Relaxed structures from a DFT study of a Ga dangling bond (backed by two As and one O) near the interface of Al2O3 on Ga-terminated GaAs(001)

They can include metastable forms and reference structures, such as a clean host or a free molecule. Learned potentials proposed many of the starting structures, and made any amorphous part.

A reaction's end (Al56As48Ga56H3O96, net moment 1 μB), relaxed in r2SCAN:
259
Lattice="11.3358 0 0 0 11.3358 0 -0.0466 0.1965 31.2178" pbc="T T T"
Ga 8.66 8.696 0.17
Ga 2.573 8.823 0.245
Ga 8.157 2.745 0.277
O 1.718 4.083 0.264
Ga 5.786 5.511 0.332
Ga 0.127 11.256 0.319
Ga 5.263 0.474 0.502
Ga 2.854 2.904 0.993
As 9.807 4.297 1.392
As 1.251 7.158 1.482
As 7.053 7.272 1.496
As 4.093 10.061 1.717
As 9.884 10.065 1.745
As 1.324 1.336 1.923
As 6.953 1.465 1.889
As 4.356 4.449 1.96
Ga 8.446 5.744 2.923
Ga 11.207 2.97 2.997
Ga 2.679 5.848 3.043
Ga 5.596 8.61 3.012
Ga 11.281 8.538 3.057
Ga 8.435 0.046 3.204
Ga 5.684 2.973 3.338
Ga 2.769 11.35 3.305
As 9.828 1.569 4.512
As 1.309 4.356 4.456
As 9.831 7.131 4.451
As 4.141 7.237 4.467
As 6.981 9.965 4.54
As 4.183 1.516 4.619
As 7.116 4.441 4.575
As 1.302 9.929 4.591
Ga 11.236 0.105 5.915
Ga 2.714 2.954 5.942
Ga 5.565 5.81 5.892
Ga 11.247 5.755 5.91
Ga 8.422 8.539 5.915
Ga 5.603 0.084 5.99
Ga 8.454 2.957 5.979
Ga 2.761 8.583 5.985
As 4.162 4.379 7.322
As 9.825 10.007 7.319
As 1.31 1.509 7.355
As 7.016 1.533 7.37
As 9.856 4.359 7.384
As 1.322 7.165 7.362
As 6.973 7.178 7.358
As 4.163 10.016 7.389
Ga 2.734 0.1 8.785
Ga 8.432 0.089 8.754
Ga 11.239 2.918 8.787
Ga 5.563 2.953 8.756
Ga 2.754 5.771 8.767
Ga 8.386 5.751 8.768
Ga 5.58 8.603 8.794
Ga 11.245 8.613 8.766
As 4.155 1.533 10.175
As 9.82 1.492 10.208
As 1.332 4.347 10.153
As 6.977 4.342 10.214
As 4.146 7.2 10.207
As 9.783 7.202 10.155
As 1.325 10.017 10.22
As 7.012 10.033 10.172
Ga 11.223 5.775 11.512
Ga 5.593 0.111 11.569
Ga 11.251 0.108 11.647
Ga 2.717 2.937 11.578
Ga 8.361 2.87 11.629
Ga 5.571 5.798 11.618
Ga 8.396 8.616 11.609
Ga 2.737 8.601 11.67
As 9.845 4.325 12.919
As 1.341 1.548 13.046
As 4.118 4.364 12.971
As 1.242 7.142 12.997
As 9.837 9.987 13.044
As 4.226 10.056 13.016
As 6.945 1.461 13.1
As 6.952 7.256 13.054
Ga 8.465 5.782 14.26
Ga 2.842 0.162 14.42
Ga 5.433 2.931 14.417
Ga 11.232 2.994 14.433
Ga 2.67 5.72 14.39
Ga 11.272 8.609 14.492
Ga 8.393 11.315 14.491
Ga 5.538 8.657 14.581
As 7.001 4.388 15.576
As 3.661 7.51 15.676
As 9.839 1.478 15.797
As 9.818 7.053 15.831
As 1.535 9.991 15.775
As 1.313 4.331 15.944
As 4.056 1.638 15.992
As 7.069 9.954 16.11
H 4.367 6.169 16.806
Ga 8.249 2.876 16.913
Ga 0.184 0.197 16.984
Ga 5.782 0.406 17.208
Ga 5.747 5.537 17.263
Ga 0.144 5.987 17.339
Ga 8.19 7.983 17.367
Ga 2.301 2.74 17.611
Ga 2.597 8.638 17.739
O 6.919 1.852 17.932
O 0.873 7.696 17.913
O 6.673 7.064 17.968
H 5.741 3.247 18.09
O 1.245 1.239 18.202
O 5.119 3.985 18.241
O 11.156 10.404 18.444
O 8.736 3.691 18.46
O 4.322 8.411 18.595
O 4.799 11.222 18.684
Al 11.069 8.7 18.829
O 11.231 5.108 18.942
O 9.401 7.995 18.886
O 2.638 3.913 19.009
O 2.332 9.989 19.231
Al 5.808 7.591 19.533
Al 7.607 2.394 19.582
Al 1.112 11.289 19.571
Al 10.054 3.86 19.687
Al 4.062 9.747 19.772
Al 4.308 4.03 19.924
Al 5.242 0.79 20.091
Al 1.361 4.765 20.124
O 4.888 6.034 20.073
O 6.956 0.718 20.313
O 9.227 2.245 20.275
O 6.614 3.679 20.316
O 1.889 6.613 20.274
O 0.334 3.185 20.382
O 7.338 6.868 20.432
O 6.104 9.293 20.411
O 4.349 2.231 20.618
Al 8.873 7.662 20.616
O -0.012 8.588 20.597
O 10.932 11.245 20.807
O 9.134 4.911 20.892
Al 7.335 5.158 20.891
O 1.872 0.893 20.997
Al 3.488 6.654 21.006
O 3.89 8.412 21.13
O 8.749 9.343 21.149
O 3.126 4.666 21.248
Al 7.353 10.483 21.208
O 4.311 11.014 21.17
Al 9.786 1.101 21.381
Al 0.605 7.08 21.422
Al 10.419 9.773 21.621
Al 0.925 2.221 21.678
O 0.37 5.301 21.695
Al 3.416 1.192 21.798
O 9.913 7.132 22.078
O 8.59 0.239 22.239
Al 5.039 9.265 22.243
Al 10.051 5.256 22.426
O 10.804 1.834 22.644
O 6.825 5.252 22.594
O 2.204 2.747 22.81
O 6.484 10.324 22.841
O 3.576 6.545 22.897
Al 3.02 4.484 23.008
O 1.076 7.694 23.028
O 6.051 7.876 23.043
O 6.701 2.098 23.279
O 9.05 3.847 23.336
Al 5.422 6.187 23.342
O 4.01 0.848 23.443
O 10.765 9.683 23.355
Al 7.251 3.79 23.522
O 4.667 4.371 23.613
O 3.731 9.401 23.585
Al 7.676 0.353 23.765
Al 10.674 7.62 23.848
Al 2.678 7.902 23.788
Al 9.869 2.45 24.022
O 10.671 5.826 24.057
Al 7.152 8.862 24.095
O 1.514 0.696 24.28
Al 5.35 1.612 24.279
Al 3.096 10.895 24.449
Al 0.4 10.678 24.49
Al 1.573 2.582 24.613
O 2.074 4.439 24.553
O 8.258 10.191 24.575
O 8.791 7.808 24.698
O 8.782 1.392 24.86
O 11.189 3.086 24.973
O 1.782 9.703 25.034
O 5.302 6.284 25.093
O 6.436 0.495 25.223
O 6.824 4.198 25.175
Al 5.013 4.449 25.407
Al 10.882 4.798 25.426
O 4.681 2.643 25.514
O 2.35 7.183 25.47
Al 9.498 9.387 25.512
O 11.04 8.174 25.589
O 6.122 8.955 25.63
O 10.621 10.786 25.838
O 4.002 11.391 25.935
Al 2.265 5.458 26.014
Al 1.359 8.464 26.235
Al 7.804 1.153 26.433
O 2.044 2.305 26.382
O 9.401 5.124 26.352
Al 5.86 7.334 26.353
Al 5.659 10.523 26.381
Al 8.969 7.101 26.512
Al 3.715 1.724 26.608
Al 7.609 4.566 26.724
O 3.77 4.859 26.661
O 0.651 5.229 26.748
O 7.347 6.503 26.827
O 7.935 2.782 27.061
O 8.885 8.915 27.106
O 4.619 7.231 27.597
Al 10.55 11.091 27.567
O 6.688 11.493 27.628
O 9.085 0.685 27.821
Al 0.875 2.303 27.776
O 6.066 4.525 27.82
O 2.098 9.012 27.768
O 4.837 9.836 27.858
O 0.713 0.557 28.029
O 10.685 3.163 28.002
O 9.953 6.917 28.006
Al 10.406 5.175 28.116
O 4.361 1.677 28.225
Al 4.524 5.533 28.274
Al 9.027 2.653 28.449
Al 3.755 8.535 28.405
O 11.016 9.702 28.526
O 8.647 4.514 28.778
Al 9.664 8.55 28.774
Al 4.843 11.314 28.781
Al 1.433 10.354 28.926
O 1.869 2.84 29.128
O 3.065 5.367 29.155
Al 7.7 11.456 29.231
Al 6.968 4.869 29.307
O 3.033 11.291 29.302
Al 3.145 1.72 29.54
O 0.113 5.353 29.591
O 5.707 6.054 29.74
O 8.427 9.84 29.721
Al 1.724 4.575 29.806
O 8.29 1.847 29.896
O 3.521 8.478 30.085
O 6.015 11.45 30.101
H 10.772 0.957 30.4
O 9.783 7.724 30.48
O 1.177 10.147 30.713
O 6.896 4.224 30.939
O 3.939 1.974 31.068
Ga 10.86 6.26 31.147

A reaction's end (Al56As48Ga56H3O96, net moment 1 μB), relaxed in HSE06:
259
Lattice="11.3358 0 0 0 11.3358 0 -0.0466 0.1965 31.2178" pbc="T T T"
O 1.719 4.076 0.249
Ga 8.676 8.699 0.157
Ga 2.585 8.836 0.234
Ga 8.171 2.756 0.269
Ga 5.807 5.52 0.325
Ga 0.145 11.267 0.306
Ga 5.273 0.486 0.491
Ga 2.867 2.91 0.974
As 9.818 4.314 1.384
As 1.26 7.172 1.47
As 7.069 7.288 1.485
As 4.104 10.077 1.708
As 9.895 10.079 1.729
As 1.336 1.348 1.916
As 6.96 1.485 1.883
As 4.365 4.465 1.943
Ga 8.463 5.767 2.907
Ga 11.225 2.994 2.977
Ga 2.693 5.868 3.023
Ga 5.614 8.632 2.994
Ga 11.296 8.56 3.04
Ga 8.453 0.068 3.186
Ga 2.786 0.034 3.296
Ga 5.696 3 3.325
As 1.324 4.382 4.436
As 9.844 7.159 4.433
As 4.16 7.259 4.444
As 9.843 1.597 4.49
As 6.996 9.991 4.52
As 4.196 1.544 4.602
As 7.131 4.473 4.557
As 1.314 9.952 4.574
Ga 11.253 0.139 5.892
Ga 2.73 2.985 5.921
Ga 5.587 5.846 5.875
Ga 11.264 5.787 5.884
Ga 8.442 8.573 5.893
Ga 5.622 0.116 5.963
Ga 8.471 2.99 5.954
Ga 2.782 8.608 5.957
As 1.325 1.545 7.333
As 7.03 1.571 7.341
As 4.18 4.414 7.296
As 1.341 7.198 7.332
As 6.998 7.22 7.341
As 9.842 10.044 7.297
As 9.872 4.398 7.356
As 4.181 10.049 7.355
Ga 2.755 0.131 8.749
Ga 8.447 0.134 8.722
Ga 5.587 2.998 8.728
Ga 2.771 5.805 8.736
Ga 8.42 5.799 8.748
Ga 11.274 8.655 8.732
Ga 11.254 2.961 8.759
Ga 5.601 8.653 8.765
As 4.173 1.57 10.13
As 1.346 4.391 10.127
As 9.835 7.245 10.135
As 7.028 10.088 10.146
As 9.829 1.543 10.173
As 7.001 4.397 10.179
As 4.162 7.244 10.161
As 1.345 10.059 10.192
Ga 5.622 0.188 11.541
Ga 2.724 2.958 11.529
Ga 11.273 5.828 11.515
Ga 11.261 0.158 11.6
Ga 8.393 2.942 11.596
Ga 5.588 5.856 11.571
Ga 2.763 8.636 11.628
Ga 8.431 8.668 11.556
As 4.129 4.395 12.891
As 9.874 4.389 12.908
As 1.327 1.601 13.011
As 1.309 7.189 13.014
As 6.993 7.306 12.985
As 4.235 10.115 12.954
As 9.849 10.052 12.998
As 6.958 1.572 13.068
Ga 8.445 5.811 14.244
Ga 2.834 0.201 14.343
Ga 8.423 0.104 14.414
Ga 5.437 3.041 14.402
Ga 11.264 3.075 14.431
Ga 2.729 5.699 14.376
Ga 11.253 8.641 14.44
Ga 5.632 8.77 14.463
As 6.922 4.556 15.64
As 4.079 7.263 15.638
As 1.489 10.049 15.708
As 9.825 1.599 15.773
As 9.791 7.131 15.787
As 3.998 1.694 15.879
As 1.328 4.407 15.986
As 7.124 10.09 16.006
Ga 8.167 2.969 16.925
Ga 0.13 0.247 16.956
Ga 5.703 0.441 17.093
Ga 5.686 6.224 17.107
Ga 2.643 8.413 17.226
Ga 0.055 6.071 17.333
Ga 8.361 8.287 17.375
Ga 2.288 2.743 17.637
O 6.838 1.889 17.894
H 4.977 4.361 17.871
O 0.935 7.703 17.853
H 5.654 2.911 18.026
O 6.718 7.571 17.987
O 1.216 1.26 18.174
O 4.827 3.449 18.242
O 10.968 10.56 18.402
O 8.592 3.72 18.509
O 4.667 11.257 18.47
O 3.851 8.503 18.562
O 9.593 8.178 18.801
O 11.108 5.113 18.91
Al 0.063 8.895 18.887
O 2.569 3.778 19.182
Al 7.445 2.331 19.597
O 1.705 9.879 19.555
Al 0.877 11.446 19.602
Al 9.902 3.821 19.707
Al 6.203 7.676 19.725
Al 3.351 9.427 19.933
Al 5.148 0.409 20.006
Al 1.184 4.701 20.018
Al 4.383 3.599 20.076
O 9.073 2.173 20.247
O 6.855 0.591 20.286
O 0.182 3.109 20.31
O 6.39 3.674 20.271
O 5.242 6.29 20.255
O 7.683 6.863 20.344
O 1.939 6.399 20.364
Al 9.194 7.721 20.543
O 4.359 1.908 20.638
O 6.143 9.243 20.574
O 11.188 8.423 20.652
Al 7.211 5.203 20.843
O 10.833 11.243 20.841
O 1.761 0.957 20.999
O 9.02 4.764 20.963
Al 3.624 6.471 21.001
O 4.066 10.759 21.071
O 3.717 8.274 21.233
O 8.781 9.322 21.212
O 3.591 4.595 21.309
Al 7.375 10.449 21.289
Al 9.707 1.119 21.401
Al 0.623 6.94 21.487
Al 0.866 2.308 21.692
O 0.312 5.161 21.673
Al 10.431 9.761 21.677
Al 3.336 0.999 21.764
O 9.945 7.029 22.134
Al 5.003 9.195 22.2
O 8.527 0.248 22.265
Al 9.975 5.184 22.45
O 10.741 1.876 22.634
O 6.813 5.237 22.579
O 2.17 2.803 22.79
O 3.589 6.42 22.948
O 6.427 10.306 22.877
Al 3.142 4.442 23.038
O 1.088 7.62 23.05
O 6.022 7.841 23.056
O 6.686 2.08 23.307
O 4.004 0.771 23.392
O 9.005 3.831 23.413
Al 5.44 6.14 23.381
O 10.803 9.682 23.381
Al 7.2 3.784 23.547
O 3.71 9.342 23.589
O 4.76 4.301 23.701
Al 7.655 0.343 23.805
Al 2.708 7.813 23.763
Al 10.677 7.532 23.874
Al 9.845 2.442 24.061
O 10.699 5.746 24.066
Al 7.105 8.864 24.085
O 1.526 0.691 24.244
Al 5.319 1.574 24.27
Al 0.417 10.679 24.517
Al 3.1 10.844 24.451
Al 1.585 2.581 24.605
O 2.142 4.402 24.571
O 8.256 10.15 24.551
O 8.828 7.771 24.709
O 8.778 1.359 24.889
O 11.198 3.053 24.983
O 5.329 6.257 25.129
O 1.787 9.725 25.086
O 6.432 0.475 25.237
O 6.855 4.185 25.218
O 4.683 2.598 25.53
Al 5.058 4.413 25.487
Al 10.902 4.757 25.451
O 2.369 7.163 25.47
Al 9.513 9.361 25.484
O 11.065 8.142 25.59
O 6.128 8.936 25.645
O 10.613 10.772 25.839
O 4.014 11.368 25.912
Al 2.293 5.436 26.016
Al 1.379 8.445 26.231
O 2.041 2.265 26.378
O 9.431 5.109 26.374
Al 5.886 7.316 26.376
Al 5.666 10.507 26.386
Al 7.797 1.144 26.453
Al 8.995 7.096 26.516
Al 3.707 1.684 26.607
O 3.783 4.844 26.694
Al 7.646 4.56 26.753
O 0.682 5.198 26.751
O 7.378 6.497 26.853
O 7.942 2.767 27.081
O 8.915 8.909 27.097
O 4.633 7.228 27.61
Al 10.542 11.067 27.568
O 6.693 11.479 27.632
O 9.085 0.67 27.835
Al 0.876 2.285 27.772
O 6.071 4.522 27.816
O 2.103 8.99 27.775
O 4.838 9.833 27.857
O 0.705 0.542 28.026
O 10.692 3.15 28.008
O 9.971 6.909 28.01
Al 10.414 5.166 28.116
O 4.363 1.654 28.217
Al 4.529 5.535 28.288
Al 3.76 8.531 28.408
Al 9.038 2.639 28.456
O 11.026 9.691 28.531
O 8.646 4.507 28.765
Al 9.679 8.54 28.767
Al 4.85 11.303 28.784
Al 1.435 10.343 28.918
O 1.878 2.83 29.114
O 3.079 5.363 29.175
Al 7.711 11.45 29.229
Al 6.972 4.867 29.3
O 3.036 11.282 29.293
Al 3.148 1.708 29.528
O 0.121 5.345 29.586
O 5.72 6.051 29.736
O 8.433 9.835 29.716
Al 1.73 4.566 29.795
O 8.308 1.844 29.905
O 3.541 8.484 30.086
O 6.025 11.449 30.097
H 10.797 0.982 30.389
O 9.794 7.723 30.474
O 1.19 10.154 30.706
O 6.917 4.239 30.933
O 3.942 1.973 31.052
Ga 10.876 6.263 31.135

A reaction's end (Al56As48Ga56H3O96, net moment 1 μB), relaxed in HSE06:
259
Lattice="11.3358 0 0 0 11.3358 0 -0.0466 0.1965 31.2178" pbc="T T T"
O 1.726 4.086 0.242
Ga 8.665 8.698 0.156
Ga 2.57 8.828 0.232
Ga 8.159 2.748 0.262
Ga 5.795 5.507 0.324
Ga 0.13 11.259 0.315
Ga 5.258 0.476 0.487
Ga 2.854 2.906 0.976
As 9.806 4.3 1.387
As 1.248 7.16 1.473
As 7.058 7.274 1.489
As 4.092 10.063 1.71
As 9.885 10.063 1.74
As 1.325 1.341 1.922
As 6.951 1.469 1.879
As 4.358 4.451 1.954
Ga 8.448 5.747 2.918
Ga 11.206 2.975 2.992
Ga 2.677 5.85 3.033
Ga 5.598 8.611 3.003
Ga 11.281 8.537 3.054
Ga 8.434 0.048 3.195
Ga 5.684 2.974 3.334
Ga 2.772 11.352 3.303
As 9.831 7.132 4.45
As 9.827 1.571 4.506
As 1.31 4.359 4.452
As 4.14 7.238 4.459
As 6.98 9.966 4.534
As 4.185 1.517 4.618
As 7.118 4.444 4.57
As 1.302 9.93 4.587
Ga 11.235 0.107 5.91
Ga 2.713 2.956 5.939
Ga 5.563 5.812 5.887
Ga 11.247 5.756 5.908
Ga 8.421 8.541 5.912
Ga 5.604 0.083 5.988
Ga 8.453 2.958 5.976
Ga 2.762 8.584 5.981
As 4.162 4.381 7.32
As 9.825 10.009 7.318
As 1.31 1.51 7.353
As 7.017 1.534 7.37
As 9.857 4.36 7.383
As 1.323 7.166 7.362
As 6.972 7.18 7.356
As 4.164 10.017 7.389
Ga 2.733 0.101 8.785
Ga 8.433 0.09 8.755
Ga 11.238 2.918 8.789
Ga 5.563 2.955 8.756
Ga 2.756 5.772 8.769
Ga 8.385 5.751 8.767
Ga 5.58 8.603 8.796
Ga 11.245 8.615 8.766
As 4.155 1.535 10.175
As 9.82 1.493 10.212
As 1.332 4.348 10.156
As 6.977 4.343 10.215
As 4.145 7.201 10.211
As 9.783 7.203 10.154
As 1.325 10.018 10.223
As 7.012 10.034 10.175
Ga 11.223 5.778 11.514
Ga 5.592 0.114 11.571
Ga 2.717 2.937 11.582
Ga 8.359 2.871 11.632
Ga 5.573 5.8 11.622
Ga 8.396 8.615 11.611
Ga 11.253 0.109 11.651
Ga 2.735 8.601 11.676
As 9.845 4.326 12.923
As 4.12 4.364 12.977
As 1.242 7.141 13.005
As 9.84 9.984 13.046
As 4.224 10.059 13.019
As 1.342 1.548 13.054
As 6.945 1.462 13.106
As 6.953 7.257 13.06
Ga 8.467 5.783 14.268
Ga 2.842 0.162 14.431
Ga 5.433 2.931 14.427
Ga 11.232 2.997 14.437
Ga 2.673 5.718 14.399
Ga 11.273 8.608 14.499
Ga 8.395 11.313 14.49
Ga 5.54 8.663 14.581
As 7.002 4.389 15.589
As 3.646 7.535 15.669
As 9.839 1.478 15.797
As 9.817 7.057 15.842
As 1.532 9.99 15.787
As 4.055 1.639 16.004
As 1.311 4.333 15.952
As 7.07 9.956 16.109
H 4.346 6.16 16.811
Ga 8.249 2.871 16.928
Ga 0.182 0.201 16.995
Ga 5.788 0.41 17.22
Ga 5.735 5.553 17.264
Ga 0.143 5.99 17.352
Ga 8.179 7.987 17.373
Ga 2.297 2.741 17.62
Ga 2.594 8.643 17.759
O 6.921 1.852 17.945
O 0.869 7.701 17.923
O 6.663 7.071 17.978
H 5.745 3.272 18.116
O 1.247 1.238 18.206
O 5.124 4.006 18.259
O 8.748 3.674 18.473
O 11.159 10.408 18.456
O 4.316 8.411 18.608
O 4.813 11.219 18.693
Al 11.063 8.705 18.834
O 11.232 5.101 18.947
O 9.393 8.008 18.886
O 2.634 3.912 19.019
O 2.338 9.993 19.237
Al 5.799 7.589 19.548
Al 7.618 2.395 19.592
Al 1.116 11.288 19.577
Al 10.056 3.858 19.703
Al 4.068 9.749 19.784
Al 4.294 4.033 19.929
Al 5.25 0.791 20.097
Al 1.356 4.766 20.134
O 4.886 6.036 20.092
O 6.961 0.714 20.321
O 9.233 2.241 20.29
O 6.627 3.676 20.323
O 1.889 6.608 20.285
O 0.335 3.188 20.394
O 7.341 6.866 20.435
O 6.098 9.289 20.43
O 4.352 2.231 20.617
Al 8.872 7.667 20.617
O -0.02 8.582 20.598
O 10.938 11.24 20.821
O 9.133 4.914 20.898
Al 7.335 5.157 20.898
O 1.873 0.898 20.998
Al 3.486 6.654 21.018
O 3.892 8.411 21.138
O 8.748 9.347 21.147
Al 7.351 10.483 21.22
O 4.313 11.019 21.172
O 3.123 4.664 21.258
Al 9.788 1.092 21.39
Al 0.601 7.079 21.425
Al 10.416 9.766 21.625
Al 0.924 2.218 21.684
O 0.359 5.306 21.693
Al 3.418 1.193 21.793
O 9.91 7.138 22.079
O 8.589 0.235 22.246
Al 5.048 9.253 22.247
Al 10.046 5.263 22.427
O 10.803 1.832 22.649
O 6.82 5.248 22.598
O 2.201 2.745 22.813
O 6.488 10.318 22.849
O 3.579 6.547 22.903
Al 3.024 4.48 23.015
O 1.077 7.697 23.025
O 6.056 7.875 23.055
O 6.702 2.1 23.29
O 9.048 3.851 23.34
O 4.01 0.853 23.438
Al 5.422 6.185 23.35
O 10.762 9.677 23.358
Al 7.249 3.791 23.528
O 4.667 4.379 23.622
O 3.734 9.401 23.582
Al 7.68 0.353 23.771
Al 10.678 7.625 23.846
Al 2.678 7.907 23.785
Al 9.865 2.453 24.02
O 10.667 5.831 24.053
Al 7.152 8.866 24.104
O 1.515 0.688 24.273
Al 5.35 1.61 24.283
Al 3.1 10.897 24.438
O 2.069 4.435 24.549
Al 0.404 10.669 24.488
Al 1.568 2.577 24.608
O 8.259 10.191 24.583
O 8.796 7.813 24.702
O 8.784 1.392 24.859
O 11.187 3.087 24.966
O 1.79 9.698 25.022
O 5.311 6.284 25.099
O 6.44 0.495 25.224
O 6.827 4.2 25.178
Al 5.021 4.452 25.414
Al 10.884 4.799 25.416
O 4.68 2.645 25.512
O 2.347 7.183 25.464
Al 9.505 9.385 25.507
O 11.046 8.178 25.583
O 6.127 8.955 25.637
O 10.628 10.781 25.836
O 4.009 11.395 25.92
Al 2.264 5.458 26.004
Al 1.362 8.466 26.225
O 9.407 5.127 26.346
Al 7.804 1.151 26.429
O 2.038 2.295 26.374
Al 5.868 7.333 26.356
Al 5.662 10.525 26.377
Al 8.974 7.103 26.508
Al 3.711 1.721 26.597
Al 7.616 4.569 26.727
O 3.767 4.868 26.651
O 0.651 5.227 26.737
O 7.355 6.505 26.83
O 7.932 2.779 27.055
O 8.898 8.915 27.104
O 4.622 7.239 27.596
Al 10.545 11.084 27.564
O 6.688 11.494 27.622
O 9.082 0.682 27.812
Al 0.869 2.299 27.769
O 6.058 4.531 27.805
O 2.096 9.018 27.755
O 4.834 9.844 27.849
O 0.703 0.557 28.027
O 10.682 3.162 27.994
O 9.957 6.916 27.999
Al 10.406 5.173 28.099
O 4.356 1.675 28.212
Al 4.517 5.541 28.264
Al 9.023 2.655 28.437
Al 3.752 8.545 28.395
O 11.019 9.702 28.524
O 8.633 4.515 28.751
Al 9.671 8.547 28.766
Al 4.843 11.319 28.769
Al 1.433 10.356 28.918
O 1.868 2.838 29.113
O 3.054 5.369 29.131
Al 7.701 11.458 29.22
Al 6.958 4.868 29.29
O 3.032 11.293 29.285
Al 3.14 1.717 29.524
O 0.107 5.347 29.579
O 5.697 6.042 29.733
O 8.426 9.845 29.717
Al 1.72 4.575 29.787
O 8.297 1.85 29.886
O 3.51 8.486 30.069
O 6.013 11.456 30.088
H 10.77 0.97 30.402
O 9.783 7.724 30.469
O 1.183 10.159 30.704
O 6.907 4.233 30.923
O 3.929 1.969 31.054
Ga 10.86 6.258 31.133
